Relaxed surfaces of TaV3Se8 (P-6m2)

Miller indices refer to the conventional cell with roughly a = 3.4 Å, c = 28.5 Å. A slab's termination, or an adsorbate's site, needn't be the most stable one. Unless it was free, the lattice is the bulk crystal's, which may come from another functional.

A (0001) slab (8 Se, 1 Ta and 3 V atoms, net moment 1 μB), relaxed in RPBE with the first 8 atoms held:
12
Lattice="3.3738 0 0 -1.6869 2.9218 0 0 0 37.275" pbc="T T F"
Se 0 1.948 10.87
Se 1.687 0.974 14.022
V 0 1.948 15.614
Se 1.687 0.974 17.196
Se 0 0 20.336
V 0 1.948 21.923
Se 0 0 23.511
Se 1.687 0.974 26.65
Se 0 1.948 7.424
Ta 0 0 9.153
V 0 1.948 28.248
Se 1.687 0.974 29.857

A (0001) slab (8 Se, 1 Ta and 3 V atoms, net moment 1 μB), relaxed in RPBE with the first 9 atoms held:
12
Lattice="3.3738 0 0 -1.6869 2.9218 0 0 0 37.275" pbc="T T F"
Se 0 1.948 6.174
Ta 0 0 7.903
Se 0 1.948 9.62
Se 1.687 0.974 12.772
V 0 1.948 14.364
Se 1.687 0.974 15.946
Se 0 0 19.086
V 0 1.948 20.673
Se 0 0 22.261
Se 1.687 0.974 27.857
V 0 1.948 29.462
Se 1.687 0.974 31.066

A (0001) slab with C added as an adsorbate (1 C, 24 Se, 3 Ta and 9 V atoms, net moment 2.9 μB), relaxed in RPBE with the first 30 atoms held:
37
Lattice="0 5.8436 0 -5.0607 2.9218 0 0 0 37.275" pbc="T T F"
Se -1.687 0.974 6.168
Se -3.374 3.896 6.168
Se 0 3.896 6.168
V -3.374 1.948 7.777
V 0 1.948 7.777
V -1.687 4.87 7.777
Se -1.687 0.974 9.375
Se -3.374 3.896 9.375
Se 0 3.896 9.375
Se 0 0 12.514
Se -1.687 2.922 12.514
Se -3.374 5.844 12.514
V -3.374 1.948 14.102
V 0 1.948 14.102
V -1.687 4.87 14.102
Se 0 0 15.689
Se -1.687 2.922 15.689
Se -3.374 5.844 15.689
Se -1.687 0.974 18.829
Se -3.374 3.896 18.829
Se 0 3.896 18.829
V -3.374 1.948 20.411
V 0 1.948 20.411
V -1.687 4.87 20.411
Se -1.687 0.974 22.003
Se -3.374 3.896 22.003
Se 0 3.896 22.003
Se -3.374 1.948 25.155
Se 0 1.948 25.155
Se -1.687 4.87 25.155
Ta -3.374 5.844 26.811
Ta -0.002 0.002 26.899
Ta -1.685 2.923 26.899
Se -0.025 1.932 28.763
Se -3.374 1.974 28.756
Se -1.662 4.853 28.763
C -3.374 5.841 28.951

A (0001) slab with C added as an adsorbate (1 C, 24 Se, 3 Ta and 9 V atoms, net moment 0.6 μB), relaxed in RPBE with the first 27 atoms held:
37
Lattice="0 5.8436 0 -5.0607 2.9218 0 0 0 37.275" pbc="T T F"
Se -3.374 1.948 6.174
Se 0 1.948 6.174
Se -1.687 4.87 6.174
Ta 0 0 7.903
Ta -1.687 2.922 7.903
Ta -3.374 5.844 7.903
Se -3.374 1.948 9.62
Se 0 1.948 9.62
Se -1.687 4.87 9.62
Se -1.687 0.974 12.772
Se -3.374 3.896 12.772
Se 0 3.896 12.772
V -3.374 1.948 14.364
V 0 1.948 14.364
V -1.687 4.87 14.364
Se -1.687 0.974 15.946
Se -3.374 3.896 15.946
Se 0 3.896 15.946
Se 0 0 19.086
Se -1.687 2.922 19.086
Se -3.374 5.844 19.086
V -3.374 1.948 20.673
V 0 1.948 20.673
V -1.687 4.87 20.673
Se 0 0 22.261
Se -1.687 2.922 22.261
Se -3.374 5.844 22.261
Se -3.326 3.881 27.729
Se -1.712 6.803 27.728
Se -5.049 6.866 27.729
V -5.049 4.877 29.19
V -3.361 1.954 29.357
V -1.675 4.877 29.357
Se -3.342 3.889 31.083
C -5.05 4.876 31.144
Se -5.05 6.849 31.083
Se -1.698 6.811 31.085

A (0001) slab with C added as an adsorbate (1 C, 24 Se, 3 Ta and 9 V atoms, net moment 2.8 μB), relaxed in RPBE with the first 30 atoms held:
37
Lattice="0 5.8436 0 -5.0607 2.9218 0 0 0 37.275" pbc="T T F"
Se -1.687 0.974 6.168
Se -3.374 3.896 6.168
Se 0 3.896 6.168
V -3.374 1.948 7.777
V 0 1.948 7.777
V -1.687 4.87 7.777
Se -1.687 0.974 9.375
Se -3.374 3.896 9.375
Se 0 3.896 9.375
Se 0 0 12.514
Se -1.687 2.922 12.514
Se -3.374 5.844 12.514
V -3.374 1.948 14.102
V 0 1.948 14.102
V -1.687 4.87 14.102
Se 0 0 15.689
Se -1.687 2.922 15.689
Se -3.374 5.844 15.689
Se -1.687 0.974 18.829
Se -3.374 3.896 18.829
Se 0 3.896 18.829
V -3.374 1.948 20.411
V 0 1.948 20.411
V -1.687 4.87 20.411
Se -1.687 0.974 22.003
Se -3.374 3.896 22.003
Se 0 3.896 22.003
Se -3.374 1.948 25.155
Se 0 1.948 25.155
Se -1.687 4.87 25.155
C -1.687 1.028 26.977
Ta -1.687 3.112 26.965
Ta -3.497 5.752 26.958
Ta -4.938 8.674 26.958
Se -1.687 4.845 28.801
Se -5.045 4.875 28.756
Se -3.389 7.796 28.756

A (0001) slab (8 Se, 1 Ta and 3 V atoms, net moment 1 μB), relaxed in RPBE with the first 6 atoms held:
12
Lattice="3.3738 0 0 -1.6869 2.9218 0 0 0 37.275" pbc="T T F"
Se 1.687 0.974 14.022
V 0 1.948 15.614
Se 1.687 0.974 17.196
Se 0 0 20.336
V 0 1.948 21.923
Se 0 0 23.511
Se 0 1.948 5.385
Ta 0 0 7.106
Se 0 1.948 8.826
Se 1.687 0.974 28.769
V 0 1.948 30.373
Se 1.687 0.974 31.978

A (0001) slab (8 Se, 1 Ta and 3 V atoms, net moment 1 μB), relaxed in RPBE with the first 6 atoms held:
12
Lattice="3.3738 0 0 -1.6869 2.9218 0 0 0 37.275" pbc="T T F"
Se 0 1.948 4.135
Ta 0 0 5.856
Se 0 1.948 7.576
Se 1.687 0.974 12.772
V 0 1.948 14.364
Se 1.687 0.974 15.946
Se 0 0 21.279
V 0 1.948 22.883
Se 0 0 24.487
Se 1.687 0.974 29.914
V 0 1.948 31.518
Se 1.687 0.974 33.123

A (0001) slab with H added as an adsorbate (1 H, 32 Se, 4 Ta and 12 V atoms, net moment 2.9 μB), relaxed in RPBE with the first 24 atoms held:
49
Lattice="6.7476 0 0 -3.3738 5.8436 0 0 0 37.275" pbc="T T F"
Se 0 1.948 4.135
Se 3.374 1.948 4.135
Se -1.687 4.87 4.135
Se 1.687 4.87 4.135
Ta 0 0 5.856
Ta 3.374 0 5.856
Ta -1.687 2.922 5.856
Ta 1.687 2.922 5.856
Se 0 1.948 7.576
Se 3.374 1.948 7.576
Se -1.687 4.87 7.576
Se 1.687 4.87 7.576
Se 1.687 0.974 12.772
Se 5.061 0.974 12.772
Se 0 3.896 12.772
Se 3.374 3.896 12.772
V 0 1.948 14.364
V 3.374 1.948 14.364
V -1.687 4.87 14.364
V 1.687 4.87 14.364
Se 1.687 0.974 15.946
Se 5.061 0.974 15.946
Se 0 3.896 15.946
Se 3.374 3.896 15.946
Se -1.641 2.895 21.296
Se 1.733 2.895 21.296
Se -3.328 5.817 21.296
Se 0.046 5.817 21.296
V 0.046 1.921 22.899
V 3.42 1.921 22.899
V -1.641 4.843 22.899
V 1.733 4.843 22.899
Se -1.641 2.895 24.503
Se 1.733 2.895 24.503
Se -3.327 5.817 24.503
Se 0.046 5.817 24.503
Se 5.055 0.98 29.769
Se -0.008 3.897 29.769
Se 3.371 3.897 29.769
Se 1.682 0.977 29.912
V -0.115 2.014 31.397
V 3.478 2.014 31.397
V -1.692 4.746 31.397
V 1.682 4.873 31.385
Se 1.682 0.977 32.801
Se 5.055 0.976 33.024
Se -0.005 3.899 33.024
Se 3.368 3.899 33.024
H 1.682 0.977 34.307

A (0001) slab with H added as an adsorbate (1 H, 32 Se, 4 Ta and 12 V atoms, net moment 4 μB), relaxed in RPBE with the first 24 atoms held:
49
Lattice="6.7476 0 0 -3.3738 5.8436 0 0 0 37.275" pbc="T T F"
Se 1.687 0.974 4.047
Se 5.061 0.974 4.047
Se 0 3.896 4.047
Se 3.374 3.896 4.047
V 0 1.948 5.652
V 3.374 1.948 5.652
V -1.687 4.87 5.652
V 1.687 4.87 5.652
Se 1.687 0.974 7.256
Se 5.061 0.974 7.256
Se 0 3.896 7.256
Se 3.374 3.896 7.256
Se 0 0 12.514
Se 3.374 0 12.514
Se -1.687 2.922 12.514
Se 1.687 2.922 12.514
V 0 1.948 14.102
V 3.374 1.948 14.102
V -1.687 4.87 14.102
V 1.687 4.87 14.102
Se 0 0 15.689
Se 3.374 0 15.689
Se -1.687 2.922 15.689
Se 1.687 2.922 15.689
Se 1.687 0.974 21.07
Se 5.061 0.974 21.07
Se 0 3.896 21.07
Se 3.374 3.896 21.07
V 0 1.948 22.673
V 3.373 1.948 22.673
V -1.687 4.87 22.673
V 1.687 4.869 22.673
Se 1.687 0.974 24.278
Se 5.061 0.974 24.277
Se 0 3.896 24.278
Se 3.374 3.896 24.278
Se 0.013 1.955 29.356
Se 3.361 1.955 29.356
Se 1.687 4.855 29.356
Se -1.687 4.87 29.571
Ta 3.511 0.079 31.116
Ta 6.611 0.079 31.116
Ta 5.061 2.764 31.116
Ta 1.687 2.922 31.099
Se -1.687 4.87 32.635
Se 0.018 1.958 32.878
Se 3.356 1.958 32.878
Se 1.687 4.849 32.878
H -1.687 4.87 34.129

A (0001) slab with H added as an adsorbate (1 H, 32 Se, 4 Ta and 12 V atoms, net moment 4 μB), relaxed in RPBE with the first 24 atoms held:
49
Lattice="6.7476 0 0 -3.3738 5.8436 0 0 0 37.275" pbc="T T F"
Se 1.687 0.974 4.047
Se 5.061 0.974 4.047
Se 0 3.896 4.047
Se 3.374 3.896 4.047
V 0 1.948 5.652
V 3.374 1.948 5.652
V -1.687 4.87 5.652
V 1.687 4.87 5.652
Se 1.687 0.974 7.256
Se 5.061 0.974 7.256
Se 0 3.896 7.256
Se 3.374 3.896 7.256
Se 0 0 12.514
Se 3.374 0 12.514
Se -1.687 2.922 12.514
Se 1.687 2.922 12.514
V 0 1.948 14.102
V 3.374 1.948 14.102
V -1.687 4.87 14.102
V 1.687 4.87 14.102
Se 0 0 15.689
Se 3.374 0 15.689
Se -1.687 2.922 15.689
Se 1.687 2.922 15.689
Se 1.687 0.974 21.072
Se 5.061 0.974 21.072
Se 0 3.896 21.072
Se 3.374 3.896 21.072
V 0 1.948 22.676
V 3.374 1.948 22.676
V -1.687 4.869 22.676
V 1.687 4.87 22.676
Se 1.687 0.974 24.28
Se 5.061 0.974 24.28
Se 0 3.896 24.28
Se 3.374 3.896 24.28
Se -0.026 1.963 29.603
Se 3.4 1.963 29.603
Se -1.687 4.839 29.603
Se 1.687 4.87 29.665
Ta 0.041 0.024 31.351
Ta 3.333 0.024 31.351
H 1.687 0.974 31.368
Ta -1.687 2.922 31.356
Ta 1.687 2.874 31.351
Se 1.687 4.87 33.037
Se -0.023 1.961 33.105
Se 3.396 1.961 33.105
Se -1.687 4.844 33.105

A (0001) slab (32 Se, 4 Ta and 12 V atoms, net moment 4 μB), relaxed in RPBE with the first 24 atoms held:
48
Lattice="6.7476 0 0 -3.3738 5.8436 0 0 0 37.275" pbc="T T F"
Se 1.687 0.974 4.047
Se 5.061 0.974 4.047
Se 0 3.896 4.047
Se 3.374 3.896 4.047
V 0 1.948 5.652
V 3.374 1.948 5.652
V -1.687 4.87 5.652
V 1.687 4.87 5.652
Se 1.687 0.974 7.256
Se 5.061 0.974 7.256
Se 0 3.896 7.256
Se 3.374 3.896 7.256
Se 0 0 12.514
Se 3.374 0 12.514
Se -1.687 2.922 12.514
Se 1.687 2.922 12.514
V 0 1.948 14.102
V 3.374 1.948 14.102
V -1.687 4.87 14.102
V 1.687 4.87 14.102
Se 0 0 15.689
Se 3.374 0 15.689
Se -1.687 2.922 15.689
Se 1.687 2.922 15.689
Se 1.687 0.974 21.059
Se 5.061 0.974 21.059
Se 0 3.896 21.059
Se 3.374 3.896 21.059
V 0 1.948 22.663
V 3.374 1.948 22.663
V -1.687 4.87 22.663
V 1.687 4.87 22.663
Se 1.687 0.974 24.267
Se 5.061 0.974 24.267
Se 0 3.896 24.267
Se 3.374 3.896 24.267
Se 0 1.948 29.403
Se 3.374 1.948 29.403
Se -1.687 4.87 29.403
Se 1.687 4.87 29.403
Ta 0 0 31.124
Ta 3.374 0 31.124
Ta -1.687 2.921 31.124
Ta 1.687 2.922 31.124
Se 0 1.948 32.846
Se 3.374 1.948 32.846
Se -1.687 4.87 32.846
Se 1.687 4.87 32.846

A (0001) slab with N added as an adsorbate (1 N, 32 Se, 4 Ta and 12 V atoms, net moment 4 μB), relaxed in RPBE with the first 24 atoms held:
49
Lattice="6.7476 0 0 -3.3738 5.8436 0 0 0 37.275" pbc="T T F"
Se 1.687 0.974 4.047
Se 5.061 0.974 4.047
Se 0 3.896 4.047
Se 3.374 3.896 4.047
V 0 1.948 5.652
V 3.374 1.948 5.652
V -1.687 4.87 5.652
V 1.687 4.87 5.652
Se 1.687 0.974 7.256
Se 5.061 0.974 7.256
Se 0 3.896 7.256
Se 3.374 3.896 7.256
Se 0 0 12.514
Se 3.374 0 12.514
Se -1.687 2.922 12.514
Se 1.687 2.922 12.514
V 0 1.948 14.102
V 3.374 1.948 14.102
V -1.687 4.87 14.102
V 1.687 4.87 14.102
Se 0 0 15.689
Se 3.374 0 15.689
Se -1.687 2.922 15.689
Se 1.687 2.922 15.689
Se 1.687 0.974 21.058
Se 5.061 0.974 21.058
Se 0 3.896 21.058
Se 3.374 3.896 21.058
V 0 1.948 22.661
V 3.374 1.948 22.661
V -1.687 4.87 22.661
V 1.687 4.87 22.661
Se 1.687 0.974 24.265
Se 5.061 0.974 24.265
Se 0 3.896 24.265
Se 3.374 3.896 24.265
Se 3.374 1.948 29.488
Se 0 1.954 29.526
Se -1.682 4.867 29.526
Se 1.682 4.867 29.526
Ta 0 0 31.213
Ta 3.374 0.049 31.244
Ta 1.729 2.897 31.244
Ta 5.018 2.897 31.244
Se 3.374 1.948 33.015
Se 0 2.056 33.044
Se -1.593 4.816 33.044
Se 1.593 4.816 33.044
N 0 0 33.33

A (0001) slab with N added as an adsorbate (1 N, 32 Se, 4 Ta and 12 V atoms, net moment 4 μB), relaxed in RPBE with the first 24 atoms held:
49
Lattice="6.7476 0 0 -3.3738 5.8436 0 0 0 37.275" pbc="T T F"
Se 1.687 0.974 4.047
Se 5.061 0.974 4.047
Se 0 3.896 4.047
Se 3.374 3.896 4.047
V 0 1.948 5.652
V 3.374 1.948 5.652
V -1.687 4.87 5.652
V 1.687 4.87 5.652
Se 1.687 0.974 7.256
Se 5.061 0.974 7.256
Se 0 3.896 7.256
Se 3.374 3.896 7.256
Se 0 0 12.514
Se 3.374 0 12.514
Se -1.687 2.922 12.514
Se 1.687 2.922 12.514
V 0 1.948 14.102
V 3.374 1.948 14.102
V -1.687 4.87 14.102
V 1.687 4.87 14.102
Se 0 0 15.689
Se 3.374 0 15.689
Se -1.687 2.922 15.689
Se 1.687 2.922 15.689
Se 1.687 0.974 21.062
Se 5.061 0.974 21.062
Se 0 3.896 21.062
Se 3.374 3.896 21.062
V 0 1.948 22.666
V 3.374 1.948 22.666
V -1.687 4.87 22.666
V 1.687 4.87 22.666
Se 1.687 0.974 24.27
Se 5.061 0.974 24.27
Se 0 3.896 24.27
Se 3.374 3.896 24.27
Se -0.053 1.979 29.539
Se 3.427 1.979 29.539
Se -1.687 4.808 29.539
Se 1.687 4.87 29.502
N 1.687 0.974 31.307
Ta -1.687 2.922 31.315
Ta 1.687 3.008 31.313
Ta 0.074 5.801 31.313
Ta 3.299 5.801 31.313
Se -0.054 1.979 33.089
Se 3.428 1.979 33.089
Se -1.687 4.807 33.089
Se 1.687 4.87 33.123

A (0001) slab with S added as an adsorbate (1 S, 32 Se, 4 Ta and 12 V atoms, net moment 3.9 μB), relaxed in RPBE with the first 24 atoms held:
49
Lattice="6.7476 0 0 -3.3738 5.8436 0 0 0 37.275" pbc="T T F"
Se 0 1.948 14.137
Se 3.374 1.948 14.137
Se -1.687 4.87 14.137
Se 1.687 4.87 14.137
Ta 0 0 15.858
Ta 3.374 0 15.858
Ta -1.687 2.922 15.858
Ta 1.687 2.922 15.858
Se 0 1.948 17.578
Se 3.374 1.948 17.578
Se -1.687 4.87 17.578
Se 1.687 4.87 17.578
Se 1.687 0.974 22.774
Se 5.061 0.974 22.774
Se 0 3.896 22.774
Se 3.374 3.896 22.774
V 0 1.948 24.366
V 3.374 1.948 24.366
V -1.687 4.87 24.366
V 1.687 4.87 24.366
Se 1.687 0.974 25.949
Se 5.061 0.974 25.949
Se 0 3.896 25.949
Se 3.374 3.896 25.949
Se 5.061 0.972 3.061
Se 0.002 3.897 3.061
Se 3.372 3.897 3.061
Se 1.687 0.974 3.183
V -0.055 1.979 4.679
V 3.428 1.979 4.679
V -1.687 4.807 4.679
V 1.687 4.87 4.688
Se 1.687 0.974 6.223
Se 5.061 0.979 6.297
Se -0.005 3.893 6.297
Se 3.378 3.893 6.297
S 1.687 0.974 8.334
Se 0 0 31.005
Se 3.374 0 31.005
Se -1.687 2.922 31.003
Se 1.687 2.922 31.005
V -0.001 1.948 32.608
V 3.375 1.948 32.608
V -1.687 4.868 32.608
V 1.687 4.87 32.608
Se 0.001 0 34.212
Se 3.373 0 34.212
Se -1.687 2.922 34.214
Se 1.687 2.921 34.212

A (0001) slab (32 Se, 4 Ta and 12 V atoms, net moment 4 μB), relaxed in RPBE with the first 24 atoms held:
48
Lattice="6.7476 0 0 -3.3738 5.8436 0 0 0 37.275" pbc="T T F"
Se 0 1.948 4.135
Se 3.374 1.948 4.135
Se -1.687 4.87 4.135
Se 1.687 4.87 4.135
Ta 0 0 5.856
Ta 3.374 0 5.856
Ta -1.687 2.922 5.856
Ta 1.687 2.922 5.856
Se 0 1.948 7.576
Se 3.374 1.948 7.576
Se -1.687 4.87 7.576
Se 1.687 4.87 7.576
Se 1.687 0.974 12.772
Se 5.061 0.974 12.772
Se 0 3.896 12.772
Se 3.374 3.896 12.772
V 0 1.948 14.364
V 3.374 1.948 14.364
V -1.687 4.87 14.364
V 1.687 4.87 14.364
Se 1.687 0.974 15.946
Se 5.061 0.974 15.946
Se 0 3.896 15.946
Se 3.374 3.896 15.946
Se 0 0 21.025
Se 3.374 0 21.025
Se -1.687 2.922 21.025
Se 1.687 2.922 21.025
V 0 1.948 22.629
V 3.374 1.948 22.629
V -1.687 4.87 22.629
V 1.687 4.87 22.629
Se 0 0 24.233
Se 3.374 0 24.233
Se -1.687 2.922 24.233
Se 1.687 2.922 24.233
Se 1.687 0.974 30.343
Se 5.061 0.974 30.344
Se 0 3.896 30.344
Se 3.374 3.896 30.344
V 0.001 1.947 31.948
V 3.373 1.947 31.948
V -1.687 4.871 31.948
V 1.687 4.87 31.948
Se 1.687 0.974 33.554
Se 5.061 0.974 33.552
Se 0 3.896 33.552
Se 3.374 3.896 33.552

A (0001) slab with H added as an adsorbate (1 H, 24 Se, 3 Ta and 9 V atoms, net moment 2.6 μB), relaxed in RPBE with the first 27 atoms held:
37
Lattice="0 5.8436 0 -5.0607 2.9218 0 0 0 37.275" pbc="T T F"
Se -3.374 1.948 6.174
Se 0 1.948 6.174
Se -1.687 4.87 6.174
Ta 0 0 7.903
Ta -1.687 2.922 7.903
Ta -3.374 5.844 7.903
Se -3.374 1.948 9.62
Se 0 1.948 9.62
Se -1.687 4.87 9.62
Se -1.687 0.974 12.772
Se -3.374 3.896 12.772
Se 0 3.896 12.772
V -3.374 1.948 14.364
V 0 1.948 14.364
V -1.687 4.87 14.364
Se -1.687 0.974 15.946
Se -3.374 3.896 15.946
Se 0 3.896 15.946
Se 0 0 19.086
Se -1.687 2.922 19.086
Se -3.374 5.844 19.086
V -3.374 1.948 20.673
V 0 1.948 20.673
V -1.687 4.87 20.673
Se 0 0 22.261
Se -1.687 2.922 22.261
Se -3.374 5.844 22.261
Se -2.004 1.157 27.504
Se -0.317 4.079 27.504
Se -3.691 4.079 27.658
V -0.427 2.195 29.137
V -1.894 5.116 29.137
V -3.691 7.847 29.137
Se -3.691 4.079 30.545
Se -2.004 1.157 30.775
Se -0.317 4.079 30.775
H -3.691 4.079 32.051

A (0001) slab with H added as an adsorbate (1 H, 24 Se, 3 Ta and 9 V atoms, net moment 2.9 μB), relaxed in RPBE with the first 30 atoms held:
37
Lattice="0 5.8436 0 -5.0607 2.9218 0 0 0 37.275" pbc="T T F"
Se -1.687 0.974 6.168
Se -3.374 3.896 6.168
Se 0 3.896 6.168
V -3.374 1.948 7.777
V 0 1.948 7.777
V -1.687 4.87 7.777
Se -1.687 0.974 9.375
Se -3.374 3.896 9.375
Se 0 3.896 9.375
Se 0 0 12.514
Se -1.687 2.922 12.514
Se -3.374 5.844 12.514
V -3.374 1.948 14.102
V 0 1.948 14.102
V -1.687 4.87 14.102
Se 0 0 15.689
Se -1.687 2.922 15.689
Se -3.374 5.844 15.689
Se -1.687 0.974 18.829
Se -3.374 3.896 18.829
Se 0 3.896 18.829
V -3.374 1.948 20.411
V 0 1.948 20.411
V -1.687 4.87 20.411
Se -1.687 0.974 22.003
Se -3.374 3.896 22.003
Se 0 3.896 22.003
Se -3.374 1.948 25.155
Se 0 1.948 25.155
Se -1.687 4.87 25.155
Ta -0.036 0.021 26.894
H -1.687 0.974 26.924
Ta -1.687 2.881 26.894
Ta -3.338 5.864 26.894
Se -3.401 1.964 28.64
Se -1.687 4.838 28.64
Se -5.033 4.885 28.64

A (0001) slab (24 Se, 3 Ta and 9 V atoms, net moment 3.6 μB), relaxed in RPBE with the first 27 atoms held:
36
Lattice="0 5.8436 0 -5.0607 2.9218 0 0 0 37.275" pbc="T T F"
Se -3.374 1.948 6.174
Se 0 1.948 6.174
Se -1.687 4.87 6.174
Ta 0 0 7.903
Ta -1.687 2.922 7.903
Ta -3.374 5.844 7.903
Se -3.374 1.948 9.62
Se 0 1.948 9.62
Se -1.687 4.87 9.62
Se -1.687 0.974 12.772
Se -3.374 3.896 12.772
Se 0 3.896 12.772
V -3.374 1.948 14.364
V 0 1.948 14.364
V -1.687 4.87 14.364
Se -1.687 0.974 15.946
Se -3.374 3.896 15.946
Se 0 3.896 15.946
Se 0 0 19.086
Se -1.687 2.922 19.086
Se -3.374 5.844 19.086
V -3.374 1.948 20.673
V 0 1.948 20.673
V -1.687 4.87 20.673
Se 0 0 22.261
Se -1.687 2.922 22.261
Se -3.374 5.844 22.261
Se -2.008 1.159 27.507
Se -3.695 4.081 27.506
Se -0.321 4.081 27.507
V -3.695 2.134 29.11
V -0.321 2.133 29.111
V -2.009 5.055 29.11
Se -2.008 1.159 30.714
Se -3.695 4.081 30.715
Se -0.321 4.081 30.714

A (0001) slab with OH added as an adsorbate (1 H, 1 O, 24 Se, 3 Ta and 9 V atoms, net moment 2.6 μB), relaxed in RPBE with the first 27 atoms held:
38
Lattice="0 5.8436 0 -5.0607 2.9218 0 0 0 37.275" pbc="T T F"
Se -3.374 1.948 6.174
Se 0 1.948 6.174
Se -1.687 4.87 6.174
Ta 0 0 7.903
Ta -1.687 2.922 7.903
Ta -3.374 5.844 7.903
Se -3.374 1.948 9.62
Se 0 1.948 9.62
Se -1.687 4.87 9.62
Se -1.687 0.974 12.772
Se -3.374 3.896 12.772
Se 0 3.896 12.772
V -3.374 1.948 14.364
V 0 1.948 14.364
V -1.687 4.87 14.364
Se -1.687 0.974 15.946
Se -3.374 3.896 15.946
Se 0 3.896 15.946
Se 0 0 19.086
Se -1.687 2.922 19.086
Se -3.374 5.844 19.086
V -3.374 1.948 20.673
V 0 1.948 20.673
V -1.687 4.87 20.673
Se 0 0 22.261
Se -1.687 2.922 22.261
Se -3.374 5.844 22.261
Se -3.497 4.084 27.392
Se -0.126 4.084 27.392
Se -1.811 1.162 27.618
V -3.649 2.221 29.041
V -1.811 4.886 29.046
V -5.034 5.142 29.041
Se -1.807 1.153 30.358
Se -3.497 4.08 30.695
Se -0.124 4.08 30.696
O -1.802 1.044 32.226
H -1.688 1.961 32.546

A (0001) slab (8 Se, 1 Ta and 3 V atoms, net moment 1.7 μB), relaxed in r2SCAN+rVV10 with the first 6 atoms held:
12
Lattice="3.3738 0 0 -1.6869 2.9218 0 0 0 37.2555" pbc="T T F"
Se 1.687 0.974 14.005
V 0 1.948 15.579
Se 1.687 0.974 17.147
Se 0 0 20.334
V 0 1.948 21.905
Se 0 0 23.477
Se 0 1.948 7.471
Ta 0 0 9.168
Se 0 1.948 10.854
Se 1.687 0.974 26.656
V 0 1.948 28.225
Se 1.687 0.974 29.8

A (0001) slab (8 Se, 1 Ta and 3 V atoms, net moment 1.7 μB), relaxed in r2SCAN+rVV10 with the first 6 atoms held:
12
Lattice="3.3738 0 0 -1.6869 2.9218 0 0 0 37.2402" pbc="T T F"
Se 0 1.948 13.764
Ta 0 0 15.455
Se 0 1.948 17.147
Se 1.687 0.974 20.319
V 0 1.948 21.893
Se 1.687 0.974 23.461
Se 1.687 0.974 7.438
V 0 1.948 9.011
Se 1.687 0.974 10.583
Se 0 0 26.643
V 0 1.948 28.212
Se 0 0 29.788
